Relaxed crystal structures

Nb2Ru (I4/mmm), relaxed in r2SCAN:
{"group": "I4/mmm", "cell": {"a": 3.203, "c": 9.676}, "sites": [["Nb", "4e", 0, 0, 0.3369], ["Ru", "2a", 0, 0, 0]]}
